Relaxed structures from a DFT study of these cases:
- a Si dangling bond (backed by three Si, a centre of the Pb family) with added S near the interface of Si4O5N2 on Si(001)
- a Si dangling bond (backed by three Si, a centre of the Pb family) near the interface of Si4O5N2 on Si(001)

They can include metastable forms and reference structures, such as a clean host or a free molecule. Learned potentials proposed many of the starting structures, and made any amorphous part.

A periodic cell (H5N22O54SSi154, charge -1), relaxed in r2SCAN:
236
Lattice="11.5491 0 0 0 11.5491 0 -0.5436 -0.5228 28.8671" pbc="T T T"
O 10.923 7.269 0.165
O 0.399 11.324 0.299
O 3.31 11.302 0.318
Si 9.316 3.816 0.528
Si 10.306 11.376 0.529
Si 2.198 3.545 0.636
O 5.148 6.014 0.569
Si 4.577 7.528 0.63
Si 4.956 11.245 0.604
Si 5.196 3.267 0.806
Si 9.478 7.429 1.001
Si 2.282 7.572 1.005
Si 1.853 11.331 1.113
Si 9.578 1.769 1.798
O 5.578 8.061 1.804
Si 5.481 5.222 2.01
Si 1.81 5.508 2.008
Si 9.574 9.548 1.98
Si 5.5 1.444 2.115
Si 1.851 1.81 2.213
Si 9.404 5.483 2.2
Si 5.557 9.65 2.259
Si 1.836 9.404 2.372
Si 7.6 1.699 3.244
Si 11.372 1.836 3.394
Si 11.423 5.536 3.41
Si 7.41 5.576 3.386
Si 7.63 9.628 3.384
Si 3.669 5.543 3.488
Si 11.365 9.429 3.517
Si 3.712 1.702 3.61
Si 3.716 9.546 3.72
Si 7.516 3.626 4.71
Si 7.521 7.579 4.684
Si 7.603 -0.085 4.804
Si 11.406 3.678 4.837
Si 11.384 7.47 4.802
Si 11.39 11.428 4.771
Si 3.72 3.664 4.891
Si 3.724 7.494 4.858
Si 3.666 11.427 5.034
Si 9.442 3.674 6.131
Si 9.433 7.507 6.115
Si 5.664 3.645 6.189
Si 1.772 3.659 6.216
Si 1.764 7.511 6.175
Si 5.668 7.529 6.168
Si 1.696 11.413 6.241
Si 5.681 11.406 6.209
Si 9.503 11.422 6.173
Si 9.488 1.774 7.546
Si 5.676 5.593 7.526
Si 9.457 5.597 7.507
Si 1.739 9.453 7.524
Si 5.649 9.458 7.536
Si 9.476 9.456 7.486
Si 5.654 1.749 7.578
Si 1.756 1.761 7.598
Si 1.777 5.601 7.558
Si 3.71 1.737 8.909
Si 7.574 1.743 8.916
Si -0.153 1.762 8.941
Si -0.163 5.603 8.902
Si 3.729 5.605 8.893
Si 7.574 5.585 8.903
Si -0.165 9.463 8.887
Si 3.682 9.473 8.861
Si 7.577 9.466 8.888
Si 7.577 7.53 10.218
Si -0.144 7.557 10.246
Si 3.695 7.563 10.234
Si -0.143 -0.178 10.293
Si 3.698 -0.185 10.271
Si 7.569 -0.171 10.289
Si -0.136 3.675 10.284
Si 3.72 3.661 10.251
Si 7.578 3.658 10.258
Si 5.648 7.609 11.55
Si 5.621 -0.172 11.633
Si 1.808 3.646 11.633
Si 9.487 3.617 11.621
Si 5.65 3.672 11.597
Si 1.774 7.529 11.63
Si 9.483 7.55 11.587
Si 1.795 -0.187 11.668
Si 9.49 -0.164 11.668
Si 5.597 5.671 12.83
Si 9.534 5.584 12.854
Si 5.629 1.758 12.985
Si 1.777 5.573 12.968
Si 1.829 9.436 13.042
Si 9.446 9.447 12.997
Si 5.702 9.472 13.021
Si 1.785 1.738 13.051
Si 9.508 1.741 13.077
Si 7.567 5.75 14.052
Si -0.178 5.404 14.299
Si 3.742 5.664 14.275
Si -0.178 9.375 14.303
Si 7.526 1.745 14.38
Si 3.738 1.811 14.389
Si 3.812 9.415 14.401
Si -0.113 1.694 14.485
Si 7.597 9.61 14.489
Si 7.38 3.861 15.341
Si -0.092 7.378 15.52
Si 7.591 7.538 15.583
Si 3.918 -0.155 15.66
Si 3.639 3.797 15.705
Si -0.172 11.219 15.744
Si 3.806 7.488 15.82
Si -0.225 3.58 15.938
Si 7.671 -0.001 16.027
Si 1.914 11.024 16.687
Si 5.609 4.463 16.785
Si 1.763 6.856 16.849
Si 9.542 7.094 16.805
Si 9.077 3.858 16.867
Si 5.837 6.815 16.943
Si 1.793 4.43 17.072
Si 5.64 -0.077 17.317
Si 9.706 0.002 17.465
N 9.375 5.445 17.469
O 8.209 2.854 17.914
S 1.505 1.233 17.995
O 5.519 10.04 18.188
O 5.903 3.97 18.346
O 1.516 7.549 18.306
N 5.582 1.324 18.408
N 9.817 7.682 18.432
O 9.439 10.253 18.395
O 10.062 1.179 18.524
O 6.372 7.017 18.491
O 2.245 4.16 18.618
Si 6.768 2.632 18.667
Si 2.06 10.994 18.928
Si 9.789 6.061 18.999
Si 9.428 9.008 19.416
N 3.634 -0.299 19.52
O -0.317 5.594 19.541
O 3.561 8.525 19.523
Si 4.569 9.812 19.523
Si 4.373 1.258 19.727
Si 1.943 8.244 19.687
N 0.385 2.686 19.944
Si 7.202 7.109 19.891
N 1.29 9.821 19.922
Si 10.745 1.603 19.998
Si 1.833 3.404 20.042
N 8.539 5.963 20.144
N 7.865 8.715 20.057
O 7.089 2.414 20.221
N 3.269 2.444 20.496
O -0.378 0.186 20.674
O 10.389 9.243 20.739
O 5.486 9.622 20.832
O 7.499 -0.211 20.941
Si 0.511 5.843 20.922
H 6.192 6.868 20.921
O 1.359 7.265 20.857
O 9.551 2.095 20.995
O 1.647 4.696 21.121
Si 7.073 9.782 21.126
Si 0.08 10.271 21.052
N 5.132 1.048 21.314
Si 6.801 1.232 21.323
Si 9.024 5.647 21.755
Si 3.648 1.57 22.001
H 2.63 0.515 22.061
N 10.745 5.889 22.075
O 8.575 4.186 22.266
Si 8.94 2.616 22.369
O 8.111 6.701 22.59
O 0.638 10.34 22.592
O 7.544 1.803 22.651
O 7.362 9.288 22.658
Si 7.24 7.822 23.336
O 5.646 7.445 23.364
O 3.815 2.022 23.577
O 9.922 2.383 23.625
H 1.432 4.988 23.645
Si 10.944 6.151 23.754
O 10.739 7.734 24.102
Si 0.996 10.872 24.099
H 7.074 4.372 24.343
N 0.854 5.464 24.328
O 3.215 8.083 24.326
O 2.489 -0.093 24.401
O -0.008 0.523 24.515
O 9.652 5.505 24.512
Si 4.7 7.517 24.674
Si 3.549 1.045 24.878
Si 10.451 1.635 24.938
N 7.817 7.737 24.949
N 0.855 9.475 25.092
N 7.107 4.942 25.178
Si 8.377 6.078 25.332
O 4.905 0.301 25.387
O 4.601 6.031 25.363
Si 10.89 8.749 25.354
Si 2.178 8.505 25.525
O 9.769 9.901 25.467
O 9.24 0.907 25.734
N 5.359 8.626 25.814
O -0.486 2.757 25.925
Si 1.354 5.556 25.967
Si 7.039 8.828 26.046
N 7.257 10.55 26.024
O 3.026 1.961 26.113
Si 5.728 5.147 26.162
O 1.823 7.084 26.233
Si 8.885 10.987 26.291
O 2.486 4.487 26.415
Si 5.914 -0.07 26.62
O 2.935 9.396 26.633
O 10.892 7.913 26.74
N 5.094 3.674 26.786
Si 3.402 3.284 26.999
N -0.004 5.246 26.99
N 8.861 6.16 26.96
Si 4.426 9.114 27.153
O 6.487 1.298 27.282
Si -0.39 3.593 27.298
O 6.285 6.035 27.418
Si 10.458 6.503 27.423
O 7.423 8.384 27.571
Si 6.075 2.749 27.911
N 5.08 10.552 27.854
O 9.179 10.922 27.888
Si 7.615 6.799 27.956
O 0.714 2.83 28.192
O 9.866 3.537 28.236
O 4.35 7.901 28.206
O 7.419 3.442 28.486
H 1.212 7.297 28.522
N 3.19 2.967 28.715

A periodic cell (H5N22O54SSi154, charge +1), relaxed in HSE06:
236
Lattice="11.5491 0 0 0 11.5491 0 -0.5436 -0.5228 28.8671" pbc="T T T"
O 10.919 7.264 0.148
O 3.309 11.321 0.335
O 0.402 11.354 0.326
Si 10.311 11.398 0.52
Si 9.304 3.817 0.578
O 5.171 6.021 0.616
Si 4.947 11.233 0.634
Si 2.217 3.56 0.679
Si 4.582 7.524 0.682
Si 5.206 3.286 0.836
Si 9.48 7.426 0.989
Si 2.28 7.581 1.029
Si 1.856 11.352 1.132
Si 9.569 1.776 1.822
O 5.545 8.065 1.877
Si 1.803 5.524 2.037
Si 9.562 9.559 1.96
Si 5.489 1.451 2.135
Si 5.482 5.233 2.056
Si 1.854 1.829 2.245
Si 9.383 5.503 2.227
Si 5.532 9.659 2.303
Si 1.824 9.421 2.383
Si 7.587 1.726 3.26
Si 11.363 1.869 3.411
Si 7.4 5.61 3.422
Si 11.407 5.56 3.425
Si 7.624 9.655 3.384
Si 3.654 5.567 3.513
Si 11.344 9.456 3.514
Si 3.71 1.734 3.637
Si 3.687 9.575 3.749
Si 7.5 3.656 4.733
Si 7.503 7.619 4.696
Si 7.587 -0.057 4.807
Si 11.359 7.5 4.805
Si 11.368 11.459 4.769
Si 3.705 3.698 4.92
Si 11.381 3.713 4.86
Si 3.699 7.52 4.872
Si 3.642 -0.088 5.052
Si 9.41 7.546 6.121
Si 1.664 -0.095 6.243
Si 5.663 -0.104 6.206
Si 9.483 -0.084 6.173
Si 1.748 3.702 6.234
Si 5.65 3.695 6.214
Si 9.415 3.721 6.157
Si 1.736 7.545 6.178
Si 5.644 7.571 6.17
Si 5.653 5.655 7.547
Si 9.416 5.654 7.532
Si 1.706 9.493 7.513
Si 5.616 9.501 7.523
Si 9.451 9.501 7.474
Si 1.721 1.8 7.602
Si 5.627 1.786 7.578
Si 9.455 1.813 7.554
Si 1.745 5.649 7.574
Si 3.648 9.523 8.837
Si 3.68 1.78 8.901
Si 7.537 1.79 8.921
Si 11.36 1.807 8.942
Si 3.701 5.669 8.905
Si 7.535 5.674 8.947
Si 11.35 5.665 8.915
Si 7.544 9.522 8.856
Si 11.353 9.514 8.873
Si 3.658 -0.146 10.25
Si 3.689 3.707 10.236
Si 3.66 7.643 10.234
Si -0.185 -0.138 10.282
Si 7.522 -0.143 10.268
Si -0.182 3.728 10.273
Si 7.519 3.714 10.251
Si -0.181 7.631 10.251
Si 7.539 7.653 10.255
Si 1.758 -0.144 11.642
Si 5.574 -0.142 11.61
Si 9.436 -0.135 11.636
Si 1.771 3.708 11.599
Si 5.599 3.72 11.606
Si 9.429 3.684 11.595
Si 1.739 7.625 11.626
Si 5.59 7.742 11.574
Si 9.462 7.683 11.614
Si 9.457 5.677 12.787
Si 5.567 5.767 12.769
Si 1.759 5.65 12.91
Si 1.746 1.788 12.99
Si 5.587 1.76 12.961
Si 9.4 1.771 12.997
Si 1.793 9.521 13.072
Si 5.606 9.591 13.111
Si 9.451 9.566 13.089
Si 7.509 5.809 14.015
Si -0.232 5.553 14.166
Si 3.729 5.808 14.198
Si -0.209 1.741 14.324
Si 3.684 1.824 14.341
Si 7.468 1.719 14.373
Si -0.139 9.54 14.428
Si 3.689 9.557 14.532
Si 7.546 9.654 14.518
Si 7.274 3.873 15.229
Si 3.701 3.876 15.491
Si -0.174 7.451 15.502
Si 11.131 3.655 15.623
Si 7.508 7.565 15.575
Si 3.763 7.553 15.837
Si -0.172 -0.065 15.864
Si 3.699 0.012 15.863
Si 7.606 -0.012 16.081
Si 1.661 4.136 16.578
Si 8.979 3.861 16.713
Si 5.596 4.456 16.768
Si 9.454 7.079 16.757
Si 5.775 6.807 16.944
Si 1.678 7.129 16.875
Si 1.748 0.319 17.193
Si 5.557 -0.048 17.341
N 9.232 5.418 17.371
O 1.703 5.552 17.399
Si 9.672 -0.031 17.531
O 8.263 2.746 17.759
S 2.235 2.521 17.961
O 1.372 8.073 18.164
O 5.306 10.083 18.192
O 5.98 3.897 18.296
N 9.756 7.589 18.398
O 9.54 10.183 18.445
N 5.64 1.293 18.493
O 6.273 6.966 18.502
O 10.231 1.078 18.643
Si 6.87 2.573 18.614
Si 9.639 5.964 18.918
O 11.042 5.344 19.417
Si 9.403 8.889 19.415
Si 1.834 -0.16 19.528
O 3.42 8.604 19.613
Si 4.432 9.876 19.57
N 3.554 -0.179 19.679
Si 1.808 8.335 19.692
Si 4.54 1.242 19.859
Si 7.126 7.056 19.885
N 7.811 8.652 19.996
O 7.396 2.31 20.115
N 8.449 5.894 20.115
Si 10.795 1.182 20.177
N 0.983 1.266 20.237
Si 1.887 2.745 20.168
N 1.181 9.908 20.155
O 1.348 6.982 20.547
N 3.463 2.396 20.7
O 1.309 4.179 20.718
Si 0.408 5.613 20.719
O 7.578 -0.32 20.801
O 10.39 8.903 20.757
O 5.443 9.667 20.802
H 6.126 6.852 20.935
O 10.478 -0.166 20.983
O 10.139 2.405 20.997
Si 7.043 9.724 21.07
Si 7.068 1.161 21.241
Si -0.141 10.089 21.255
N 5.399 1.101 21.381
Si 9.011 5.617 21.718
N 10.773 5.799 21.993
H 3.035 0.33 22.187
Si 3.932 1.485 22.172
O 8.617 4.133 22.22
Si 9.227 2.65 22.337
O 7.972 1.632 22.487
O 8.112 6.687 22.533
O 7.341 9.247 22.596
O 0.517 10.319 22.719
Si 7.239 7.795 23.316
O 5.65 7.421 23.366
O 10.132 2.447 23.64
O 3.962 1.986 23.71
Si 10.976 6.13 23.694
H 1.181 4.604 23.792
O 10.837 7.717 24.04
Si 0.996 10.858 24.206
H 7.069 4.363 24.317
N 0.863 5.417 24.3
O 3.238 8.066 24.346
O 2.494 -0.088 24.42
O 9.645 5.527 24.417
O 0.036 0.529 24.624
Si 4.72 7.487 24.692
N 7.842 7.721 24.914
Si 3.58 0.989 24.982
Si 10.478 1.635 24.991
N 7.118 4.925 25.154
N 0.884 9.448 25.154
Si 8.391 6.058 25.304
Si 10.912 8.71 25.337
O 4.621 5.997 25.359
O 9.795 9.87 25.443
O 4.909 0.206 25.453
O 9.211 0.877 25.64
Si 2.208 8.464 25.556
N 5.385 8.585 25.835
O 11.019 2.732 26.025
Si 1.352 5.508 25.961
Si 7.065 8.796 26.04
N 7.279 10.517 26.042
O 3.046 1.913 26.189
Si 5.747 5.115 26.159
O 1.813 7.033 26.202
Si 8.909 10.966 26.268
O 2.482 4.429 26.376
Si 5.939 -0.121 26.68
O 10.889 7.854 26.695
O 2.969 9.329 26.673
N 5.108 3.649 26.795
N 8.88 6.114 26.927
Si 3.415 3.272 27.032
N 0.015 5.215 27.01
Si 4.466 9.066 27.192
O 6.475 1.268 27.315
Si -0.381 3.584 27.381
O 6.309 5.999 27.408
Si 10.465 6.466 27.417
O 7.473 8.339 27.546
Si 6.084 2.729 27.933
Si 7.642 6.756 27.935
N 5.108 10.502 27.902
O 9.235 10.961 27.855
O 0.736 2.816 28.238
O 4.395 7.867 28.25
O 9.903 3.582 28.347
O 7.446 3.403 28.479
H 1.218 7.29 28.538
N 3.204 3.003 28.747

A periodic cell (H5N22O54SSi154, net moment 1 μB), relaxed in HSE06:
236
Lattice="11.5491 0 0 0 11.5491 0 -0.5436 -0.5228 28.8671" pbc="T T T"
O 10.912 7.282 0.166
O 3.302 11.323 0.337
O 0.391 11.353 0.321
Si 10.299 11.416 0.516
Si 2.198 3.559 0.647
Si 9.297 3.832 0.581
O 5.152 6.031 0.61
Si 4.942 11.25 0.626
Si 4.574 7.539 0.676
Si 5.187 3.291 0.823
Si 9.47 7.444 1.001
Si 2.274 7.586 1.034
Si 1.845 11.352 1.13
Si 9.565 1.787 1.827
O 5.55 8.075 1.863
Si 5.467 5.237 2.047
Si 1.797 5.52 2.029
Si 9.556 9.576 1.968
Si 5.483 1.461 2.13
Si 1.843 1.832 2.232
Si 9.374 5.515 2.231
Si 5.533 9.668 2.295
Si 1.82 9.425 2.388
Si 7.582 1.723 3.263
Si 11.36 1.865 3.415
Si 7.389 5.606 3.424
Si 11.404 5.559 3.426
Si 7.619 9.656 3.392
Si 3.647 5.564 3.513
Si 11.341 9.459 3.52
Si 3.701 1.729 3.63
Si 3.69 9.573 3.747
Si 7.498 3.65 4.736
Si 7.501 7.614 4.704
Si 7.586 -0.06 4.818
Si 11.361 7.499 4.808
Si 11.368 11.455 4.782
Si 3.703 3.689 4.916
Si 11.382 3.708 4.861
Si 3.702 7.518 4.876
Si 3.644 -0.092 5.054
Si 9.414 7.538 6.128
Si 9.483 -0.094 6.188
Si 1.75 3.689 6.235
Si 5.646 3.676 6.215
Si 9.417 3.707 6.16
Si 1.738 7.539 6.184
Si 5.646 7.562 6.184
Si 5.662 11.435 6.22
Si 1.67 -0.105 6.253
Si 5.654 5.631 7.548
Si 9.428 5.639 7.532
Si 1.714 9.483 7.528
Si 5.624 9.491 7.546
Si 9.454 9.487 7.495
Si 1.728 1.79 7.612
Si 5.631 1.775 7.593
Si 9.462 1.803 7.568
Si 1.751 5.635 7.574
Si 3.685 1.765 8.918
Si 7.545 1.774 8.938
Si 3.704 5.645 8.91
Si 7.544 5.641 8.937
Si 11.361 5.639 8.92
Si 3.654 9.507 8.861
Si 7.552 9.502 8.893
Si 11.362 9.497 8.893
Si 11.37 1.793 8.958
Si 3.661 7.611 10.245
Si -0.168 -0.151 10.303
Si 3.666 -0.159 10.274
Si 7.542 -0.149 10.303
Si -0.16 3.709 10.296
Si 3.698 3.692 10.254
Si 7.552 3.7 10.267
Si -0.173 7.599 10.257
Si 7.531 7.597 10.259
Si 5.583 -0.147 11.634
Si 9.46 3.645 11.628
Si 1.789 3.679 11.635
Si 5.624 3.724 11.602
Si 1.745 7.575 11.641
Si 9.458 7.605 11.601
Si 5.586 7.693 11.594
Si 1.77 -0.159 11.676
Si 9.466 -0.143 11.676
Si 9.494 5.626 12.834
Si 5.553 5.732 12.827
Si 1.781 1.766 13.046
Si 5.621 1.785 12.954
Si 1.768 5.614 12.958
Si 9.421 9.487 13.036
Si 9.489 1.757 13.076
Si 1.78 9.477 13.07
Si 5.602 9.557 13.107
Si 7.526 5.788 14.028
Si -0.202 5.452 14.244
Si 3.715 5.753 14.287
Si 7.503 1.732 14.369
Si 3.743 1.892 14.361
Si -0.198 9.4 14.358
Si -0.119 1.715 14.468
Si 3.679 9.504 14.527
Si 7.549 9.622 14.5
Si 7.333 3.87 15.268
Si -0.131 7.372 15.531
Si 7.531 7.549 15.585
Si 3.614 3.881 15.695
Si -0.229 -0.281 15.779
Si 3.765 0.028 15.846
Si -0.253 3.635 15.834
Si 3.733 7.524 15.886
Si 7.618 -0.024 16.038
Si 9.064 3.858 16.739
Si 5.621 4.455 16.772
Si 9.482 7.072 16.78
Si 5.783 6.806 16.947
Si 1.682 6.912 16.939
S 2.516 1.552 17.008
Si 1.701 4.425 17.053
Si 1.662 11.15 17.101
Si 5.602 -0.072 17.331
N 9.286 5.42 17.416
Si 9.657 -0.067 17.469
O 8.288 2.752 17.753
O 5.367 10.08 18.216
O 6.015 3.92 18.308
O 1.367 7.845 18.263
N 5.669 1.306 18.43
N 9.762 7.618 18.417
O 9.465 10.205 18.448
O 10.212 1.091 18.518
O 6.294 6.963 18.502
Si 6.892 2.581 18.589
O 1.917 3.814 18.573
Si 9.692 5.994 18.956
Si 1.84 -0.151 19.419
Si 9.379 8.919 19.426
O 11.112 5.423 19.477
N 3.555 -0.154 19.613
O 3.429 8.618 19.581
Si 4.43 9.899 19.558
Si 1.825 8.32 19.737
Si 4.509 1.296 19.753
N 1.04 1.435 19.887
Si 7.135 7.052 19.888
Si 10.862 1.275 20.012
Si 1.9 3.013 19.993
N 7.793 8.655 20.016
O 7.398 2.313 20.093
N 8.478 5.917 20.133
N 1.221 9.914 20.182
N 3.457 2.496 20.535
O 1.38 7.026 20.694
O 7.542 -0.314 20.815
Si 0.436 5.651 20.83
O 10.358 8.997 20.769
O 5.411 9.68 20.821
O 10.617 -0.057 20.876
O 10.15 2.439 20.894
H 6.133 6.826 20.932
O 1.282 4.224 20.989
Si 7.012 9.73 21.076
Si 7.026 1.179 21.214
Si -0.116 10.149 21.225
N 5.346 1.153 21.308
Si 9.011 5.63 21.738
Si 3.864 1.596 22.044
N 10.745 5.863 22.04
H 2.882 0.508 22.071
O 8.649 4.129 22.211
Si 9.25 2.636 22.253
O 7.971 1.646 22.439
O 8.079 6.663 22.569
O 7.318 9.248 22.604
O 0.462 10.38 22.729
Si 7.219 7.798 23.321
O 5.63 7.426 23.374
O 3.946 2.027 23.617
O 10.158 2.396 23.56
H 1.247 4.722 23.741
Si 10.954 6.158 23.727
O 10.801 7.74 24.09
Si 0.991 10.893 24.198
N 0.85 5.452 24.316
O 2.502 -0.062 24.362
H 7.08 4.365 24.352
O 3.224 8.082 24.351
O 9.637 5.535 24.459
O 0.058 0.559 24.693
Si 4.705 7.508 24.698
Si 3.582 1.038 24.897
N 7.821 7.742 24.924
Si 10.468 1.66 24.96
N 0.879 9.48 25.149
N 7.111 4.948 25.176
Si 8.38 6.086 25.32
O 4.905 0.259 25.413
O 4.609 6.025 25.381
Si 10.906 8.748 25.362
O 9.784 9.901 25.462
O 9.195 0.907 25.616
Si 2.195 8.491 25.557
N 5.371 8.614 25.833
O 10.957 2.794 25.988
Si 1.342 5.54 25.967
Si 7.051 8.826 26.041
N 7.264 10.547 26.036
O 3.047 1.961 26.113
Si 5.739 5.144 26.174
O 1.805 7.065 26.22
Si 8.892 11.005 26.263
O 2.474 4.465 26.39
Si 5.916 -0.087 26.651
O 10.889 7.907 26.734
O 2.956 9.36 26.672
N 5.1 3.675 26.799
N 8.872 6.159 26.943
Si 3.406 3.288 27.006
N 0.001 5.249 27.014
Si 4.451 9.094 27.187
O 6.462 1.294 27.299
Si -0.407 3.615 27.358
O 6.302 6.027 27.425
Si 10.46 6.505 27.431
O 7.451 8.376 27.554
Si 6.074 2.748 27.93
Si 7.632 6.794 27.946
N 5.089 10.537 27.885
O 9.216 11.009 27.855
O 0.718 2.832 28.201
O 4.379 7.896 28.249
O 9.893 3.602 28.348
O 7.435 3.414 28.488
H 1.214 7.297 28.544
N 3.189 2.99 28.721

A periodic cell (H5N22O54SSi154, net moment 1 μB), relaxed in HSE06:
236
Lattice="11.5491 0 0 0 11.5491 0 -0.5436 -0.5228 28.8671" pbc="T T T"
O 10.911 7.283 0.168
O 0.389 11.349 0.325
O 3.3 11.317 0.346
Si 10.298 11.42 0.523
Si 9.296 3.834 0.567
O 5.147 6.031 0.609
Si 4.94 11.253 0.634
Si 2.19 3.565 0.659
Si 4.572 7.54 0.675
Si 5.172 3.29 0.825
Si 9.471 7.447 1.005
Si 2.273 7.58 1.039
Si 1.842 11.348 1.135
Si 9.567 1.789 1.827
O 5.557 8.073 1.856
Si 5.465 5.235 2.044
Si 1.801 5.518 2.042
Si 9.558 9.574 1.973
Si 5.481 1.462 2.134
Si 1.843 1.827 2.237
Si 9.383 5.51 2.225
Si 5.537 9.664 2.296
Si 1.818 9.419 2.392
Si 7.584 1.713 3.264
Si 11.361 1.852 3.419
Si 11.405 5.547 3.431
Si 7.394 5.59 3.417
Si 7.621 9.643 3.395
Si 3.653 5.555 3.52
Si 11.341 9.446 3.525
Si 3.701 1.718 3.636
Si 3.692 9.561 3.747
Si 7.503 3.637 4.735
Si 7.505 7.596 4.702
Si 7.588 -0.074 4.82
Si 11.364 7.485 4.813
Si 11.37 11.439 4.786
Si 3.708 3.677 4.921
Si 11.386 3.693 4.863
Si 3.705 7.507 4.88
Si 3.647 11.442 5.057
Si 9.416 7.513 6.13
Si 1.754 3.67 6.238
Si 5.654 3.659 6.219
Si 9.423 3.682 6.159
Si 1.742 7.52 6.187
Si 5.651 7.543 6.184
Si 5.666 11.415 6.222
Si 9.484 11.428 6.193
Si 1.673 11.423 6.256
Si 9.435 5.61 7.531
Si 1.718 9.46 7.532
Si 5.63 9.468 7.549
Si 9.458 9.456 7.501
Si 1.733 1.767 7.612
Si 5.638 1.753 7.595
Si 9.466 1.777 7.568
Si 1.756 5.614 7.576
Si 5.662 5.614 7.55
Si 3.69 1.736 8.917
Si 7.552 1.742 8.939
Si 3.711 5.617 8.909
Si 7.555 5.61 8.937
Si 11.365 5.613 8.92
Si 3.659 9.478 8.863
Si 7.556 9.465 8.9
Si 11.367 9.466 8.899
Si 11.374 1.762 8.957
Si 3.671 7.578 10.246
Si -0.16 -0.182 10.306
Si 7.559 -0.185 10.303
Si -0.16 3.68 10.29
Si 3.699 3.662 10.252
Si 7.544 3.667 10.265
Si -0.162 7.566 10.266
Si 7.553 7.556 10.269
Si 3.677 11.361 10.274
Si 5.602 -0.209 11.625
Si 1.787 3.643 11.627
Si 9.454 3.637 11.614
Si 5.618 3.659 11.609
Si 1.759 7.536 11.648
Si 5.6 7.613 11.589
Si 9.478 7.602 11.625
Si 1.779 -0.195 11.676
Si 9.479 -0.163 11.685
Si 9.482 5.61 12.833
Si 5.525 5.652 12.848
Si 1.781 1.735 13.039
Si 5.623 1.711 12.958
Si 1.753 5.565 12.963
Si 9.477 1.759 13.058
Si 1.824 9.437 13.069
Si 5.663 9.473 13.07
Si 9.474 9.488 13.08
Si 7.51 5.762 14.024
Si -0.219 5.459 14.246
Si 3.673 5.601 14.326
Si -0.14 1.747 14.438
Si 3.745 1.723 14.357
Si 7.507 1.711 14.373
Si -0.123 9.442 14.407
Si 3.766 9.371 14.464
Si 7.574 9.604 14.511
Si 7.331 3.85 15.27
Si -0.128 7.379 15.535
Si 7.529 7.521 15.581
Si 3.815 -0.207 15.746
Si -0.155 -0.186 15.808
Si 3.648 3.639 15.777
Si -0.271 3.653 15.836
Si 3.747 7.418 15.855
Si 7.64 -0.027 16.051
Si 9.062 3.868 16.744
Si 5.629 4.414 16.8
Si 9.481 7.075 16.783
Si 5.784 6.768 16.946
Si 1.695 6.909 16.922
Si 1.849 0.078 16.966
Si 1.64 4.398 17.153
Si 5.6 -0.054 17.322
S 2.57 2.094 17.281
N 9.286 5.426 17.431
Si 9.696 -0.025 17.474
O 8.308 2.744 17.747
O 1.402 7.888 18.215
O 5.353 10.122 18.237
O 6.061 3.937 18.34
N 5.672 1.336 18.417
N 9.744 7.64 18.416
O 9.476 10.238 18.435
O 10.237 1.125 18.536
O 6.286 6.976 18.496
Si 6.918 2.581 18.591
O 1.862 4.183 18.774
Si 9.674 6.02 18.97
Si 1.847 0 19.35
Si 9.374 8.956 19.416
O 11.088 5.463 19.513
N 3.552 -0.068 19.62
O 3.408 8.701 19.602
Si 4.416 9.976 19.581
Si 4.504 1.383 19.746
Si 1.802 8.405 19.689
N 1.034 1.565 19.909
Si 7.121 7.091 19.887
Si 10.864 1.358 20.035
N 7.785 8.695 20.013
N 1.18 10.034 20.033
O 7.429 2.314 20.089
Si 1.893 3.151 20.066
N 8.455 5.953 20.141
N 3.461 2.592 20.558
O 1.329 7.135 20.672
O 10.367 9.066 20.743
O 7.543 -0.282 20.841
O 5.401 9.74 20.838
O 10.629 0.031 20.914
O 10.128 2.514 20.904
Si 0.42 5.732 20.855
H 6.112 6.886 20.929
O 1.259 4.311 21.124
Si 7.004 9.764 21.085
Si 7.026 1.212 21.226
Si -0.099 10.222 21.17
N 5.345 1.224 21.298
Si 8.993 5.676 21.747
Si 3.868 1.663 22.049
H 2.878 0.582 22.065
N 10.716 5.934 22.051
O 8.627 4.179 22.227
Si 9.231 2.689 22.268
O 7.957 1.693 22.455
O 8.055 6.701 22.576
O 7.304 9.278 22.613
O 0.542 10.373 22.662
Si 7.201 7.832 23.332
O 5.615 7.454 23.38
O 3.959 2.06 23.631
O 10.139 2.445 23.573
H 1.238 4.775 23.713
Si 10.933 6.193 23.738
O 10.773 7.77 24.11
Si 1 10.901 24.153
N 0.832 5.481 24.312
O 2.5 -0.036 24.351
H 7.068 4.39 24.358
O 3.215 8.102 24.353
O 9.621 5.558 24.466
O 0.031 0.554 24.61
Si 4.694 7.529 24.706
Si 3.579 1.059 24.897
Si 10.474 1.671 24.944
N 7.805 7.767 24.934
N 0.873 9.502 25.13
N 7.098 4.97 25.184
Si 8.365 6.111 25.326
O 4.896 0.274 25.42
O 4.598 6.047 25.391
Si 10.901 8.776 25.375
O 9.777 9.923 25.48
O 9.206 0.929 25.627
Si 2.182 8.509 25.554
N 5.359 8.636 25.841
O 11.01 2.78 25.978
Si 1.33 5.556 25.961
N 7.258 10.569 26.045
O 3.037 1.975 26.115
Si 7.04 8.849 26.054
Si 5.728 5.164 26.182
O 1.793 7.082 26.219
Si 8.886 11.03 26.274
O 2.461 4.481 26.391
Si 5.907 -0.07 26.657
O 10.893 7.931 26.748
O 2.939 9.376 26.675
N 5.088 3.694 26.806
N 8.864 6.188 26.946
Si 3.394 3.303 27.008
N -0.014 5.259 27.004
Si 4.434 9.111 27.192
O 6.455 1.311 27.301
Si -0.411 3.619 27.345
O 6.294 6.045 27.434
Si 10.455 6.522 27.43
O 7.437 8.396 27.568
Si 6.058 2.762 27.935
N 5.08 10.551 27.89
O 9.208 11.027 27.866
Si 7.624 6.814 27.954
O 0.694 2.852 28.226
O 9.856 3.586 28.293
O 4.362 7.909 28.252
O 7.409 3.43 28.513
H 1.214 7.282 28.548
N 3.174 2.995 28.722
